Relaxed structures from a DFT study of Ni on Ga's site at the threading screw (c-type) dislocation in GaN (P63mc)

They can include metastable forms and reference structures, such as a clean host or a free molecule. Learned potentials proposed many of the starting structures, and made any amorphous part.

The defect in the dipole's cell (Ga335N336Ni, charge +1), relaxed in r2SCAN:
672
Lattice="17.5781 -19.2567 2.5678 20.6375 19.2567 -2.5087 0 0 10.3674" pbc="T T T"
N 15.371 13.304 -1.389
N 16.963 10.537 -1.338
N 23.311 10.558 -1.303
N 24.888 13.329 -1.292
N 20.135 10.552 -1.243
N 18.534 13.318 -1.186
N 21.712 13.325 -1.159
N 23.28 16.095 -0.99
Ga 13.752 8.693 -0.918
Ga 26.523 8.73 -0.887
N 20.1 16.088 -0.943
Ga 15.343 11.451 -0.8
Ga 15.35 5.946 -0.662
Ga 24.938 5.975 -0.677
Ga 16.943 8.701 -0.685
Ga 23.334 8.722 -0.668
Ga 24.922 11.477 -0.733
Ga 20.138 8.715 -0.599
Ga 18.532 11.461 -0.618
Ga 21.728 11.469 -0.597
Ga 16.925 14.211 -0.568
Ga 18.549 5.96 -0.512
Ga 21.745 5.972 -0.514
Ga 20.119 14.214 -0.458
Ga 23.314 14.223 -0.509
N 4.243 3.238 -0.25
Ga 16.964 3.21 -0.331
Ga 20.161 3.22 -0.282
Ga 23.352 3.231 -0.347
Ga 18.506 16.959 -0.233
Ga 21.694 16.966 -0.222
Ga 12.2 0.461 0.016
Ga 15.394 0.467 -0.012
Ga 18.587 0.469 0
Ga 21.778 0.478 0.007
N 32.804 3.231 0.025
N 7.493 3.226 0.057
N 9.261 0.387 0.232
Ga 2.627 2.287 0.234
Ga 23.395 -2.267 0.381
Ga 5.825 2.285 0.352
Ga 34.45 2.275 0.403
N 28.27 -3.179 0.496
Ga 13.827 -2.281 0.478
N 9.053 5.945 0.499
N 31.231 5.978 0.484
Ga 26.591 -2.256 0.632
Ga 31.251 2.3 0.714
N 29.583 3.244 0.664
N 10.621 8.699 0.693
N 29.655 8.736 0.738
Ga 24.982 -5.024 0.783
N 8.944 -3.142 0.773
N 10.741 3.21 0.804
N 7.425 -5.923 0.918
Ga 12.242 -5.018 0.905
Ga 10.632 -2.241 0.934
Ga 9.051 2.383 0.869
Ga 7.394 5.027 0.87
Ga 32.875 5.039 0.863
N 28.066 5.974 0.936
N 12.225 5.941 0.968
N 13.795 8.694 1.037
Ga 10.648 -7.763 1.141
Ga 26.566 -7.793 1.079
Ga 8.986 7.772 1.147
N 26.485 8.734 1.069
Ga 28.152 -5.015 1.19
N 31.371 -3.168 1.151
N 15.389 11.441 1.155
N 24.895 11.498 1.223
N 5.805 -3.162 1.314
N 26.525 3.16 1.343
Ga 29.713 5.05 1.33
N 15.378 5.918 1.296
N 24.917 5.947 1.278
N 16.967 8.687 1.27
N 23.318 8.717 1.287
N 18.55 11.467 1.337
Ga 29.738 -7.799 1.446
Ga 9.059 -4.98 1.36
N 13.807 3.135 1.434
Ga 10.585 5.02 1.387
N 18.561 5.931 1.443
N 21.742 5.943 1.441
N 20.142 8.706 1.355
N 21.723 11.48 1.357
N 16.967 14.23 1.388
N 23.301 14.254 1.446
Ga 7.474 -7.766 1.497
N 34.501 -3.163 1.526
Ga 29.748 -2.209 1.547
Ga 12.165 7.781 1.534
Ga 28.114 7.814 1.548
N 20.129 14.239 1.496
N 28.343 0.349 1.647
N 16.983 3.163 1.626
N 23.355 3.175 1.609
Ga 13.756 10.53 1.646
Ga 31.32 -5.041 1.685
N 7.159 -0.369 1.661
N 20.169 3.175 1.674
Ga 26.52 10.571 1.716
N 18.535 16.997 1.721
N 21.702 17.003 1.732
Ga 5.87 -5.029 1.783
N 4.155 -0.39 1.806
Ga 28.156 2.291 1.844
Ga 26.541 5.052 1.818
Ga 15.35 7.779 1.837
Ga 24.934 7.808 1.847
Ga 15.365 13.251 1.844
Ga 7.391 -2.251 1.886
N 1.01 -0.408 1.857
N 32.857 -0.369 1.888
N 36.049 -0.407 1.93
N 15.421 0.394 1.944
N 25.013 0.402 1.934
Ga 13.756 5.024 1.864
Ga 16.949 10.525 1.893
Ga 23.332 10.559 1.926
Ga 24.923 13.321 1.935
N 12.254 0.289 1.971
N 18.602 0.417 1.956
N 21.797 0.421 1.964
Ga 12.234 2.218 2.05
Ga 18.547 7.789 1.995
Ga 21.741 7.803 1.999
Ga 20.138 10.547 1.987
Ga 18.536 13.288 2.043
N 29.585 -0.3 2.088
Ga 16.956 5.039 2.093
Ga 23.347 5.055 2.081
Ga 21.728 13.303 2.069
Ga 4.241 -2.279 2.187
Ga 32.893 -2.293 2.164
N 2.614 2.351 2.189
Ga 20.153 5.049 2.159
Ga 23.314 16.059 2.237
N 15.387 -16.028 2.315
N 18.602 -16.024 2.254
N 17.021 -2.336 2.274
N 20.215 -2.326 2.257
N 23.42 -2.326 2.337
Ga 8.803 0.343 2.307
Ga 15.387 2.287 2.312
Ga 24.956 2.307 2.275
N 5.802 2.379 2.301
Ga 20.12 16.043 2.285
N 13.838 -2.36 2.43
Ga 18.573 2.299 2.392
Ga 21.764 2.306 2.39
N 34.435 2.345 2.361
N 16.999 -13.288 2.506
N 20.209 -13.286 2.511
N 18.615 -5.07 2.481
N 21.814 -5.064 2.53
N 18.608 -10.548 2.606
N 17.011 -7.811 2.628
N 20.213 -7.807 2.614
N 15.419 -5.078 2.581
N 26.652 -2.34 2.604
Ga 2.594 0.462 2.59
Ga 5.712 0.473 2.583
N 13.791 -13.283 2.66
N 23.424 -13.293 2.69
N 15.403 -10.549 2.685
N 21.815 -10.549 2.682
N 25.011 -5.055 2.737
Ga 13.849 -0.458 2.748
Ga 17.013 -0.452 2.695
Ga 20.193 -0.446 2.696
Ga 23.385 -0.438 2.719
Ga 26.587 -0.433 2.744
Ga 34.476 0.447 2.703
Ga 31.361 0.543 2.719
Ga 37.647 0.454 2.672
N 31.227 2.422 2.689
Ga 17.009 -16.972 2.809
N 13.812 -7.812 2.794
N 23.413 -7.804 2.753
N 8.965 2.27 2.825
N 7.422 5.058 2.824
N 32.847 5.083 2.819
N 25.016 -10.557 2.914
N 12.2 -10.531 2.912
N 12.23 -5.088 2.858
N 10.677 -2.42 2.894
N 26.6 -7.807 3.035
Ga 18.617 -3.201 2.974
Ga 21.802 -3.193 3.01
Ga 4.2 3.211 2.976
Ga 15.417 -14.222 3.132
Ga 18.606 -14.221 3.062
Ga 21.792 -14.223 3.146
N 10.607 -7.767 3.098
N 28.197 -5.077 3.145
Ga 15.445 -3.208 3.063
Ga 10.717 -0.534 3.103
N 9.032 7.763 3.105
Ga 17.016 -11.469 3.238
Ga 20.201 -11.467 3.239
Ga 17.027 -5.959 3.201
Ga 20.207 -5.953 3.179
Ga 24.995 -3.177 3.184
Ga 32.881 3.211 3.248
Ga 15.43 -8.715 3.341
Ga 18.612 -8.712 3.255
Ga 21.795 -8.711 3.32
Ga 23.387 -5.949 3.307
N 9.006 -4.989 3.321
Ga 7.377 3.177 3.269
N 10.63 4.969 3.349
N 29.634 5.032 3.291
Ga 13.829 -11.46 3.391
Ga 23.383 -11.473 3.4
N 29.785 -7.804 3.403
Ga 13.852 -5.969 3.381
Ga 12.301 -3.237 3.361
Ga 24.972 -8.72 3.536
N 7.429 -7.751 3.455
N 29.924 -2.499 3.498
N 12.206 7.751 3.492
N 28.068 7.796 3.505
Ga 12.238 -8.696 3.571
Ga 26.551 -5.965 3.604
N 31.411 -5.09 3.637
N 13.788 10.529 3.603
Ga 10.652 -11.452 3.686
Ga 10.652 -5.928 3.724
N 5.838 -4.979 3.741
Ga 28.185 -3.255 3.702
Ga 8.98 5.92 3.724
Ga 31.292 5.954 3.711
N 26.484 10.565 3.672
N 7.423 -2.171 3.845
N 27.976 2.224 3.802
N 13.801 4.985 3.822
N 26.473 5.028 3.774
N 15.379 7.764 3.793
N 24.9 7.796 3.803
N 16.96 10.539 3.847
N 15.365 13.308 3.799
Ga 9.061 -8.686 3.902
Ga 28.149 -8.723 3.868
Ga 29.644 3.211 3.895
N 18.555 7.78 3.949
Ga 10.572 8.692 3.921
N 20.133 10.555 3.942
N 23.31 10.561 3.881
N 24.888 13.33 3.892
Ga 29.745 -5.979 4.035
Ga 9.075 -3.162 3.977
N 12.246 2.177 3.994
Ga 10.568 3.135 3.996
N 16.973 5.012 4.048
N 23.314 5.034 4.035
N 21.727 7.793 3.953
Ga 29.701 8.726 3.966
N 18.532 13.32 3.999
N 21.711 13.326 4.025
Ga 7.473 -5.925 4.145
N 32.974 -2.262 4.114
N 4.246 -2.232 4.143
Ga 29.727 -0.725 4.135
N 20.147 5.026 4.112
N 24.886 2.274 4.228
Ga 12.157 5.927 4.195
Ga 28.109 5.977 4.165
N 20.099 16.088 4.242
N 23.28 16.095 4.194
N 15.39 2.247 4.266
N 18.568 2.265 4.346
N 21.739 2.273 4.344
Ga 13.75 8.695 4.265
Ga 26.52 8.731 4.297
Ga 31.391 -3.317 4.406
Ga 15.34 11.453 4.386
Ga 5.89 -3.173 4.538
N 2.635 0.501 4.543
N 5.842 0.534 4.516
Ga 15.348 5.947 4.522
Ga 24.929 5.982 4.507
Ga 16.941 8.703 4.499
Ga 23.331 8.726 4.516
Ga 24.921 11.478 4.452
N 16.984 -0.489 4.65
N 37.661 0.492 4.627
Ga 26.516 3.242 4.567
Ga 20.136 8.718 4.585
Ga 18.53 11.463 4.567
Ga 21.727 11.471 4.587
Ga 16.921 14.214 4.617
N 13.78 -0.507 4.705
N 20.167 -0.482 4.65
N 23.325 -0.481 4.673
N 26.413 -0.475 4.714
N 31.288 0.4 4.692
N 34.48 0.482 4.658
Ga 13.748 3.198 4.656
Ga 18.546 5.963 4.672
Ga 21.738 5.977 4.67
Ga 20.118 14.215 4.727
Ga 23.313 14.223 4.675
N 16.998 -16.916 4.765
Ga 34.515 -3.228 4.754
Ga 23.332 3.241 4.835
N 18.601 -3.226 4.929
Ga 7.503 -0.402 4.9
Ga 28.015 0.498 4.919
N 4.245 3.239 4.933
Ga 16.959 3.212 4.853
Ga 20.15 3.224 4.902
N 18.601 -14.175 5.016
N 15.394 -3.23 5.02
N 21.803 -3.225 4.965
Ga 4.252 -0.449 5.039
Ga 18.504 16.959 4.952
Ga 21.694 16.966 4.962
N 15.401 -14.179 5.087
N 21.799 -14.168 5.1
N 20.211 -5.965 5.133
N 25.005 -3.225 5.141
Ga 1.05 -0.461 5.085
Ga 32.887 -0.504 5.1
N 10.464 -0.405 5.085
N 17.004 -11.442 5.192
N 20.206 -11.44 5.192
N 18.608 -8.704 5.208
N 17.005 -5.966 5.155
Ga 36.08 -0.474 5.157
Ga 12.198 0.461 5.2
Ga 15.388 0.467 5.172
Ga 18.573 0.47 5.184
Ga 21.743 0.481 5.191
Ga 24.88 0.514 5.17
N 7.494 3.227 5.241
N 32.813 3.212 5.207
N 13.802 -11.439 5.346
N 15.403 -8.702 5.295
N 21.812 -8.707 5.274
N 13.795 -5.96 5.338
N 23.415 -5.969 5.263
N 12.166 -3.203 5.325
N 23.409 -11.452 5.354
N 9.262 0.388 5.416
Ga 2.631 2.288 5.417
Ga 15.417 -16.055 5.541
Ga 18.6 -16.05 5.482
N 12.197 -8.698 5.527
N 25.012 -8.724 5.492
Ga 17.008 -2.283 5.503
Ga 20.192 -2.279 5.484
Ga 5.827 2.285 5.536
N 10.606 -11.46 5.643
N 26.608 -5.969 5.563
Ga 23.372 -2.269 5.561
Ga 34.465 2.264 5.583
Ga 17.012 -13.3 5.735
Ga 20.194 -13.297 5.74
N 10.587 -5.931 5.684
Ga 18.609 -5.035 5.711
N 28.214 -3.197 5.656
Ga 13.824 -2.281 5.662
N 9.054 5.947 5.683
N 31.232 5.964 5.668
Ga 18.607 -10.544 5.836
N 28.196 -8.731 5.825
Ga 20.202 -7.79 5.844
Ga 15.425 -5.035 5.812
Ga 21.793 -5.033 5.759
Ga 26.538 -2.26 5.792
Ga 31.274 2.231 5.846
N 29.595 3.187 5.85
Ga 13.835 -13.293 5.888
Ga 23.376 -13.306 5.916
Ga 15.424 -10.542 5.915
Ga 21.792 -10.547 5.911
N 9.017 -8.696 5.858
Ga 17.018 -7.789 5.859
N 10.621 8.702 5.877
N 29.656 8.731 5.922
Ga 13.832 -7.786 6.025
Ga 23.386 -7.794 5.981
N 29.781 -5.955 5.993
Ga 24.968 -5.03 5.965
N 8.943 -3.143 5.957
N 10.741 3.211 5.987
Ga 32.876 5.025 6.045
Ga 24.977 -10.562 6.142
Ga 12.238 -10.538 6.14
N 7.424 -5.922 6.101
Ga 12.241 -5.019 6.089
Ga 10.631 -2.241 6.119
Ga 9.052 2.383 6.053
Ga 7.394 5.028 6.054
N 28.072 5.958 6.119
N 12.225 5.943 6.152
N 13.793 8.701 6.221
Ga 10.647 -7.764 6.325
Ga 26.56 -7.798 6.262
N 31.357 -3.158 6.344
Ga 8.986 7.774 6.331
N 26.488 8.729 6.253
N 15.378 11.463 6.34
Ga 28.128 -5.027 6.372
N 24.895 11.496 6.407
Ga 9.058 -4.98 6.544
N 5.805 -3.162 6.498
N 26.524 3.151 6.53
Ga 29.72 5.022 6.501
N 15.377 5.921 6.479
N 24.918 5.944 6.464
N 16.963 8.696 6.454
N 20.14 8.709 6.539
N 23.318 8.717 6.471
N 18.545 11.474 6.521
N 21.721 11.482 6.541
Ga 29.734 -7.798 6.629
N 13.806 3.136 6.618
Ga 10.586 5.021 6.571
N 18.559 5.935 6.627
N 21.741 5.944 6.625
N 16.952 14.247 6.571
N 23.298 14.254 6.63
Ga 7.474 -7.766 6.681
N 34.495 -3.158 6.714
Ga 29.673 -2.281 6.686
Ga 12.165 7.783 6.718
Ga 28.117 7.804 6.731
N 20.122 14.243 6.681
N 7.159 -0.369 6.845
N 16.981 3.165 6.81
N 23.351 3.176 6.794
Ga 13.752 10.537 6.831
Ga 31.311 -5.039 6.869
N 20.166 3.177 6.859
Ga 26.52 10.568 6.899
N 18.514 17.003 6.906
N 21.693 17.004 6.917
Ga 5.87 -5.028 6.967
N 1.012 -0.408 7.042
N 4.156 -0.39 6.99
N 28.244 0.312 6.967
Ga 28.16 2.287 7.032
Ga 13.756 5.026 7.048
Ga 26.543 5.047 7
Ga 15.348 7.782 7.021
Ga 24.935 7.806 7.031
Ga 15.344 13.279 7.027
Ga 7.39 -2.251 7.07
N 32.867 -0.361 7.082
N 36.054 -0.407 7.116
N 15.419 0.394 7.128
N 18.598 0.418 7.14
N 24.983 0.406 7.136
Ga 16.942 10.536 7.076
Ga 23.331 10.559 7.11
Ga 24.921 13.321 7.119
N 12.253 0.289 7.156
N 21.786 0.423 7.15
Ga 12.234 2.218 7.234
Ga 18.545 7.793 7.179
Ga 21.74 7.804 7.183
Ga 20.134 10.55 7.171
Ga 18.525 13.297 7.227
Ga 32.884 -2.287 7.349
N 29.487 -0.326 7.267
Ga 16.955 5.041 7.277
Ga 20.152 5.051 7.343
Ga 23.346 5.056 7.266
Ga 21.723 13.305 7.253
N 18.606 -16.023 7.438
Ga 4.241 -2.279 7.371
N 20.207 -2.326 7.441
N 2.616 2.351 7.373
Ga 23.309 16.06 7.421
N 15.394 -16.028 7.498
N 17.017 -2.336 7.458
N 23.402 -2.326 7.52
Ga 8.803 0.343 7.491
Ga 15.387 2.288 7.497
Ga 24.954 2.31 7.463
N 34.447 2.346 7.543
N 5.803 2.38 7.486
Ga 20.106 16.048 7.468
N 13.836 -2.36 7.614
Ga 18.572 2.3 7.576
Ga 21.762 2.307 7.574
N 16.999 -13.289 7.689
N 20.21 -13.286 7.694
N 18.612 -5.07 7.665
N 21.808 -5.066 7.714
N 13.79 -13.29 7.845
N 18.607 -10.549 7.789
N 17.01 -7.812 7.812
N 20.211 -7.809 7.798
N 15.418 -5.079 7.765
N 26.603 -2.357 7.767
Ga 2.595 0.462 7.775
Ga 5.713 0.474 7.767
N 23.424 -13.293 7.873
N 15.402 -10.551 7.869
N 21.814 -10.55 7.866
N 23.411 -7.807 7.936
N 24.999 -5.06 7.921
Ga 13.848 -0.458 7.933
Ga 17.01 -0.452 7.879
Ga 26.546 -0.461 7.929
Ga 20.188 -0.446 7.882
Ga 23.371 -0.438 7.909
Ga 34.484 0.449 7.891
Ga 37.65 0.455 7.858
Ga 31.401 0.558 7.937
N 31.252 2.412 7.852
Ga 17.015 -16.973 7.992
N 13.81 -7.814 7.978
N 12.229 -5.089 8.042
N 8.966 2.27 8.009
N 7.423 5.059 8.008
N 32.851 5.084 8
N 25.016 -10.556 8.098
N 12.198 -10.536 8.096
N 10.676 -2.421 8.079
Ga 18.607 -14.221 8.246
N 26.598 -7.805 8.218
Ga 15.443 -3.208 8.247
Ga 18.613 -3.201 8.158
Ga 21.793 -3.195 8.194
Ga 4.201 3.211 8.16
Ga 15.419 -14.224 8.316
Ga 21.792 -14.223 8.33
N 10.606 -7.769 8.282
N 28.18 -5.058 8.331
Ga 10.716 -0.534 8.287
N 9.033 7.764 8.289
Ga 17.015 -11.469 8.422
Ga 20.2 -11.468 8.423
Ga 18.611 -8.713 8.439
Ga 17.025 -5.96 8.385
Ga 20.204 -5.955 8.363
Ga 24.97 -3.185 8.368
Ga 32.896 3.215 8.43
Ga 15.429 -8.717 8.525
Ga 21.793 -8.713 8.504
Ga 23.38 -5.953 8.492
N 9.005 -4.99 8.505
Ga 12.3 -3.238 8.545
Ga 7.378 3.177 8.453
N 10.631 4.97 8.533
N 29.648 5.037 8.46
Ga 13.828 -11.464 8.575
Ga 23.383 -11.473 8.584
N 7.429 -7.753 8.639
N 29.781 -7.792 8.586
Ga 13.851 -5.97 8.565
N 29.796 -2.427 8.633
Ga 24.97 -8.721 8.72
N 12.207 7.75 8.676
N 28.072 7.794 8.687
Ga 12.237 -8.699 8.754
Ga 26.543 -5.965 8.79
N 31.378 -5.037 8.821
N 13.791 10.526 8.786
Ga 10.651 -11.461 8.869
Ga 10.652 -5.929 8.908
N 5.837 -4.979 8.925
Ga 28.112 -3.231 8.894
Ga 8.981 5.921 8.907
Ga 31.299 5.961 8.893
N 26.485 10.563 8.855
N 7.421 -2.171 9.029
N 28.041 2.222 8.986
N 13.803 4.984 9.006
N 26.49 5.016 8.957
N 15.381 7.762 8.977
N 24.904 7.79 8.986
Ga 9.061 -8.69 9.085
Ga 28.148 -8.719 9.052
Ni 29.952 -0.689 9.132
Ga 29.682 3.233 9.081
N 18.557 7.778 9.132
N 21.731 7.789 9.137
Ga 10.573 8.692 9.104
Ga 29.703 8.728 9.149
Ga 29.729 -5.966 9.219
Ga 9.074 -3.162 9.161
N 12.248 2.177 9.178
Ga 10.569 3.135 9.18
N 16.976 5.01 9.232
N 23.324 5.027 9.219
Ga 7.472 -5.927 9.328
N 4.242 -2.232 9.327
N 32.928 -2.23 9.301
N 20.152 5.023 9.296
Ga 28.118 5.977 9.348
N 24.92 2.268 9.414
Ga 12.158 5.927 9.379
N 15.393 2.247 9.451
N 18.576 2.264 9.53
N 21.755 2.27 9.528
Ga 31.32 -3.255 9.583
Ga 5.887 -3.173 9.722
N 2.628 0.5 9.728
N 5.839 0.533 9.7
N 16.993 -0.488 9.835
N 20.191 -0.48 9.837
N 34.431 0.49 9.845
N 37.642 0.492 9.813
Ga 13.75 3.197 9.84
Ga 26.547 3.234 9.755
N 17.003 -16.916 9.949
Ga 34.485 -3.211 9.937
N 13.784 -0.506 9.889
N 23.385 -0.477 9.864
N 26.575 -0.467 9.879
Ga 28.191 0.529 10.049
N 31.139 0.492 9.974
N 18.609 -3.224 10.113
Ga 7.501 -0.403 10.083
N 18.602 -14.174 10.2
N 15.398 -3.229 10.204
N 21.82 -3.219 10.151
Ga 4.247 -0.449 10.223
N 15.404 -14.178 10.271
N 21.8 -14.167 10.284
N 17.008 -5.964 10.339
N 20.216 -5.962 10.317
N 25.04 -3.21 10.332
Ga 1.038 -0.459 10.269
Ga 32.819 -0.475 10.298
Ga 36.051 -0.469 10.341
N 10.464 -0.404 10.268
Ga 24.972 0.5 10.339
N 17.005 -11.44 10.376
N 20.208 -11.438 10.376
N 18.61 -8.702 10.392
N 23.424 -5.963 10.449
N 23.411 -11.451 10.538
N 13.804 -11.438 10.529
N 15.404 -8.701 10.479
N 21.816 -8.705 10.459
N 13.796 -5.958 10.522
N 12.168 -3.202 10.508
Ga 15.423 -16.054 10.725
Ga 18.602 -16.049 10.666
N 12.198 -8.696 10.71
N 25.016 -8.721 10.676
N 26.622 -5.962 10.748
Ga 17.012 -2.282 10.687
Ga 20.203 -2.278 10.669
N 10.609 -11.456 10.825
Ga 17.014 -13.298 10.919
Ga 20.195 -13.296 10.924
N 10.588 -5.93 10.868
Ga 18.612 -5.033 10.895
Ga 21.799 -5.03 10.943
Ga 18.608 -10.543 11.02
N 9.018 -8.696 11.041
N 28.199 -8.731 11.009
Ga 17.019 -7.788 11.042
Ga 20.205 -7.788 11.028
Ga 15.427 -5.034 10.995
Ga 13.838 -13.291 11.071
Ga 23.377 -13.305 11.1
Ga 15.426 -10.541 11.099
Ga 21.793 -10.545 11.095
Ga 13.833 -7.785 11.208
Ga 23.39 -7.79 11.166
N 29.792 -5.96 11.175
Ga 24.979 -10.56 11.326
Ga 12.241 -10.535 11.323
